Relaxed surfaces of Y4AsAlO10 (Cc)

Miller indices refer to the conventional cell with roughly a = 14.8 Å, b = 6.8 Å, c = 10.4 Å, beta = 121.9°. A slab's termination, or an adsorbate's site, needn't be the most stable one. Unless it was free, the lattice is the bulk crystal's, which may come from another functional.

A (20-1) slab (4 Al, 4 As, 40 O and 16 Y atoms), relaxed in r2SCAN with the first 30 atoms held:
64
Lattice="6.8308 0 0 3.4154 9.0682 0 0 0 30.2164" pbc="T T F"
O 7.517 2.257 12.255
Y 5.219 1.711 12.532
O 5.441 4.323 12.574
Y 7.714 4.45 12.741
As 6.201 7.707 12.832
O 3.356 0.208 12.98
O 2.858 5.488 13.025
O 3.443 2.758 13.537
O 7.284 6.645 13.546
Y 9.411 7.589 13.605
Al 4.063 4.404 13.704
O 4.842 7.79 13.846
Y 1.706 1.404 14.068
O 6.194 0.815 14.233
O 7.83 3.48 14.893
O 4.505 4.912 15.323
O 9.56 7.554 15.876
O 1.39 0.551 16.196
Y 5.027 7.007 16.154
Y 5.948 0.678 16.362
As 7.46 3.935 16.454
O 3.972 1.716 16.647
O 6.89 5.505 16.602
O 6.378 2.873 17.168
Y 4.25 3.817 17.227
O 6.803 8.054 17.158
Al 2.768 0.632 17.326
O 1.989 4.018 17.468
Y 8.54 6.7 17.689
O 4.052 6.111 17.855
O 3.781 1.143 7.869
O 6.363 6.195 8.721
O 2.837 3.573 8.899
Y 8.511 5.687 9.038
As 3.936 2.261 9.082
O 8.443 7.878 9.158
Y 6.357 8.333 9.152
O 0.867 0.173 9.47
O 5.455 2.868 9.596
O 3.537 6.411 10.002
Al 9.884 8.141 10.125
Y 1.051 2.236 10.167
Y 5.294 5.183 10.354
O 3.276 1.477 10.461
O 7.564 4.499 10.561
O 5.943 7.27 11.234
O 9.361 8.755 11.682
O 9.518 8.768 18.46
O 2.527 1.092 18.972
O 4.289 3.702 19.427
O 6.806 6.751 19.457
Y 4.67 5.918 19.944
As 6.64 0.223 19.97
O 7.051 1.876 20.042
Y 2.144 3.107 19.958
O 2.286 5.422 20.358
O 4.334 8.19 20.585
Y 6.569 8.88 20.838
Al 7.506 5.98 20.926
O 5.312 0.386 20.986
Y 5.229 2.741 21.124
O 6.329 4.613 21.098
O 3.194 2.098 21.501
O 7.078 7.241 22.024

A (110) slab (4 Al, 4 As, 40 O and 16 Y atoms), relaxed in r2SCAN with the first 24 atoms held:
64
Lattice="8.152 0 0 -3.1263 9.1718 0 0 0 26.3429" pbc="T T F"
O -1.311 8.036 10.831
Y 5.089 6.916 11.398
As 1.776 5.532 11.517
O -0.375 2.186 11.566
Y 0.452 8.864 11.736
Y 3.843 3.101 11.909
O 5.707 4.462 12.082
O 5.261 1.269 12.26
O 1.759 6.98 12.362
As 6.888 1.235 12.623
O 1.962 4.256 12.588
O 4.426 8.869 12.692
O 2.897 2.087 13.7
Al 6.149 5.046 13.709
O 5.433 6.66 13.651
O 0.072 8.444 13.913
O -0.284 4.965 14.046
O 7.235 1.777 14.194
Y 1.065 3.159 14.568
Y 1.096 6.612 14.564
Al 3.094 0.757 14.847
O 5.244 4.114 14.892
Y 4.924 8.471 14.912
O 3.045 7.367 15.466
O 0.199 5.323 7.7
O 2.688 3.479 7.813
O 5.611 0.632 7.979
Al 1.017 3.866 7.978
O 3.025 6.831 7.993
O 2.138 0.031 8.273
Y 3.778 1.53 8.601
Y 4.035 5.095 8.567
O 0.14 2.72 8.9
Y -0.431 7.107 8.869
Al 2.834 8.332 8.852
O 5.921 5.817 9.44
O 4.837 3.2 9.685
Y 0.798 0.776 9.824
O 1.294 8.271 9.754
O 4.203 8.45 9.95
Y 6.826 3.879 10.2
O 0.457 5.402 10.509
O 2.82 1.536 10.68
O 3.267 5.414 10.692
O 1.505 0.84 15.627
O 2.009 4.741 15.709
O 4.486 0.816 15.911
Y 6.007 2.428 16.102
Y 4.01 5.459 16.301
O 5.733 6.969 16.544
O -0.02 3.081 16.717
O 0.328 7.105 16.69
O 7.141 0.428 16.939
Y 2.249 8.385 17.329
Y 0.865 1.224 17.616
O 4.659 3.606 17.57
As -1.127 7.098 17.633
Y 1.08 4.835 17.727
O 2.705 6.244 17.989
O 2.22 2.87 18.517
O -0.865 5.717 18.537
O -1.28 8.539 18.453
O 4.503 1.119 18.592
As 3.954 2.702 18.879

A (10-1) slab (4 Al, 4 As, 40 O and 16 Y atoms), relaxed in r2SCAN with the first 22 atoms held:
64
Lattice="6.8308 0 0 0 12.8322 0 0 0 25.0839" pbc="T T F"
Al 6.183 1.561 11.265
O 0.686 5.387 11.281
Al 4.063 7.977 11.265
O 2.729 11.803 11.281
Y 5.219 5.092 11.819
Y 5.027 11.508 11.819
O 6.803 0.108 12.057
O 3.443 6.524 12.057
O 5.741 2.894 12.315
O 4.505 9.31 12.315
O 2.416 1.47 12.769
O 1 7.886 12.769
O 3.356 4.105 13.036
O 0.059 10.521 13.036
Y 1.706 5.706 13.259
Y 1.709 12.122 13.259
O 6.194 5.313 13.728
O 4.052 11.729 13.728
As 2.786 2.726 13.8
As 0.629 9.142 13.8
Y 5.996 3.065 14.504
Y 4.25 9.481 14.504
O 3.973 5.052 7.456
O 6.274 11.468 7.456
O 4.923 2.369 7.617
O 5.323 8.785 7.617
Y 4.898 0.253 8.328
Y 5.349 6.669 8.328
As 4.278 3.696 8.397
As 5.968 10.112 8.397
O 0.548 6.233 8.615
O 2.867 12.649 8.615
O 2.928 3.234 9.315
O 0.488 9.65 9.315
Y 0.871 4.216 9.539
O 5.412 4.386 9.495
Y 2.544 10.632 9.539
O 4.834 10.802 9.495
O 0.555 2.082 10.06
O 2.861 8.498 10.06
O 4.782 0.858 10.386
O 5.464 7.274 10.386
Y 2.496 1.08 10.477
Y 0.919 7.496 10.477
O 1.421 3.423 14.5
O 1.994 9.839 14.5
O 3.902 2.254 14.935
O 6.344 8.67 14.935
O 1.313 6.404 15.233
O 2.103 12.82 15.233
O 6.266 1.027 15.336
O 3.98 7.443 15.336
Y 5.94 6.345 15.634
Y 4.307 12.762 15.634
O 6.307 4.337 16.302
O 3.94 10.753 16.302
Al 0.821 0.531 16.382
Al 2.594 6.948 16.382
Y 1.534 3.927 16.887
Y 1.882 10.343 16.887
O 3.011 5.426 17.126
O 0.404 11.843 17.126
O 1.55 1.881 17.201
O 1.866 8.297 17.201

A (11-1) slab (4 Al, 4 As, 40 O and 16 Y atoms), relaxed in r2SCAN with the first 24 atoms held:
64
Lattice="8.152 0 0 -0.2645 9.6864 0 0 0 26.406" pbc="T T F"
O 1.749 6.186 11.143
Y 2.661 4.065 11.301
O 4.413 5.296 11.55
Y 6.524 8.839 11.461
Al 3.721 1.165 11.956
O 7.482 3.518 12.097
Y 3.342 7.344 12.146
O 5.439 0.893 12.171
O 2.551 9.387 12.307
Y 6.176 5.385 12.773
O 3.005 2.468 12.911
O 5.416 7.486 13.074
O 7.459 9.359 13.332
O 1.997 4.797 13.527
Y 6.819 1.866 13.598
Y 1.277 9.627 14.145
O 5.795 3.706 14.222
O 7.858 6.298 14.161
O 2.223 7.447 14.185
As 1.333 6.047 14.425
O 0.617 1.899 14.773
Y 2.496 3.109 15.023
Y 6.441 7.953 15.02
O 3.321 0.939 15.338
O 2.281 2.129 7.794
O 4.794 7.116 7.809
Y 1.663 4.284 8.036
O 5.355 0.249 8.309
O 2.633 8.803 8.511
Y 4.277 2.215 8.582
O 0.405 5.845 8.554
As 4.269 8.495 8.613
O 3.579 4.349 8.988
Y 1.511 0.554 9.439
O 6.234 3.459 9.514
Y 5.341 5.714 9.526
O 0.888 3.373 9.896
Al 0.41 6.708 10.094
O 0.178 8.471 10.087
O 4.626 7.971 10.241
O 3.254 1.705 10.338
O 7.677 1.259 10.451
As 7.512 2.933 10.51
O 6.976 6.294 10.851
O 6.074 0.898 15.55
O 5.338 6.055 15.569
O 0.133 8.94 15.847
Al 5.723 4.364 15.876
O 1.732 5.374 15.919
As 4.606 0.469 16.348
O 4.509 8.482 16.358
O 4.124 3.848 16.481
Y 7.973 1.641 16.912
O 7.049 3.874 16.95
Y 3.572 6.441 17.11
O 1.589 2.88 17.196
O 7.388 6.977 17.526
Al 0.34 8.374 17.54
O 1.845 7.479 17.664
O 4.553 1.193 17.844
Y 0.511 5.323 17.781
O 0.253 0.194 18.337
Y 3.309 3.08 18.287
O 2.708 5.066 18.645

A (101) slab (8 Al, 8 As, 80 O and 32 Y atoms), relaxed in r2SCAN with the first 60 atoms held:
128
Lattice="6.8308 0 0 0 22.1905 0 0 0 27.491" pbc="T T F"
O 2.962 5.064 11.458
O 0.453 16.159 11.458
O 4.415 7.414 11.592
O 5.831 18.51 11.592
O 6.194 0.737 11.808
O 4.052 11.832 11.808
O 2.025 9.856 11.948
O 1.39 20.952 11.948
Y 4.298 9.719 12.106
Y 5.948 20.815 12.106
Y 5.219 2.583 12.341
Al 0.648 8.766 12.256
Y 5.027 13.679 12.341
Al 2.768 19.862 12.256
Y 1.706 1.018 12.352
Y 0.835 5.198 12.395
As 4.045 5.978 12.354
Y 1.709 12.113 12.352
Y 2.58 16.293 12.395
As 6.201 17.074 12.354
O 5.404 5.002 12.641
O 4.842 16.098 12.641
O 0.686 2.966 12.82
O 2.729 14.062 12.82
O 1.09 7.284 13.081
O 2.326 18.379 13.081
O 6.274 9.651 13.18
O 3.972 20.746 13.18
O 3.443 1.812 13.57
O 6.803 12.907 13.57
O 3.474 6.151 13.921
O 6.772 17.247 13.921
O 3.868 9.375 14.418
O 6.378 20.47 14.418
O 1 0.63 14.552
O 2.416 11.725 14.552
O 0.637 5.047 14.768
O 2.779 16.143 14.768
O 5.441 3.072 14.908
O 4.805 14.167 14.908
Y 0.883 2.935 15.066
Y 2.532 14.03 15.066
Al 4.063 1.982 15.216
Al 6.183 13.077 15.216
Y 5.125 5.329 15.312
Y 1.611 6.894 15.301
As 2.786 10.289 15.314
Y 5.122 16.424 15.312
Y 1.804 17.99 15.301
As 0.629 21.384 15.314
Y 5.996 9.509 15.355
Y 4.25 20.604 15.355
O 1.427 9.313 15.601
O 1.989 20.409 15.601
O 6.145 7.277 15.78
O 4.102 18.372 15.78
O 4.505 0.499 16.041
O 5.741 11.595 16.041
O 2.858 2.866 16.14
O 0.557 13.961 16.14
O 0.493 4.732 7.961
O 2.923 15.828 7.961
O 4.103 0.676 8.426
O 6.143 11.771 8.426
O 2.629 3.068 8.758
O 0.786 14.163 8.758
O 2.773 7.532 8.922
O 0.642 18.627 8.922
Y 2.23 5.308 9.018
Y 1.186 16.403 9.018
O 4.681 5.541 9.074
O 5.565 16.636 9.074
O 1.46 0.572 9.273
As 2.92 1.542 9.252
Al 6.169 4.589 9.252
O 1.956 11.667 9.273
As 0.495 12.638 9.252
Al 4.078 15.684 9.252
Y 4.976 7.59 9.445
Y 5.27 18.685 9.445
Y 6.021 0.938 9.551
Y 1.9 9.308 9.613
Y 4.225 12.033 9.551
Y 1.516 20.403 9.613
O 4.083 9.768 9.89
O 6.163 20.863 9.89
O 5.825 3.007 10.095
O 4.421 14.103 10.095
O 0.377 5.545 10.378
O 3.039 16.641 10.378
O 0.035 8.635 10.555
O 3.38 19.731 10.555
O 3.397 1.468 10.901
O 0.019 12.563 10.901
O 3.5 6.444 16.55
O 6.746 17.539 16.55
O 3.346 10.43 16.905
O 0.07 21.525 16.905
O 0.299 2.593 17.226
O 3.117 13.688 17.226
O 5.72 4.922 17.598
O 4.526 16.018 17.598
O 6.215 9.33 17.698
O 4.032 20.426 17.698
O 1.109 7.251 17.838
O 2.307 18.346 17.838
Y 5.572 7.256 17.89
Y 4.674 18.351 17.89
Y 4.662 0.257 18.135
Y 1.664 9.421 18.14
Y 5.584 11.352 18.135
Y 1.752 20.517 18.14
Al 2.684 6.493 18.181
Al 0.731 17.588 18.181
As 6.134 3.442 18.336
As 4.112 14.537 18.336
Y 2.375 2.922 18.361
Y 1.04 14.017 18.361
O 2.618 0.391 18.643
O 4.73 2.49 18.586
O 0.798 11.486 18.643
O 5.516 13.585 18.586
O 2.754 4.905 18.797
O 3.536 7.966 18.77
O 0.662 16 18.797
O 6.71 19.061 18.77
O 0.312 3.475 19.646
O 3.103 14.57 19.646
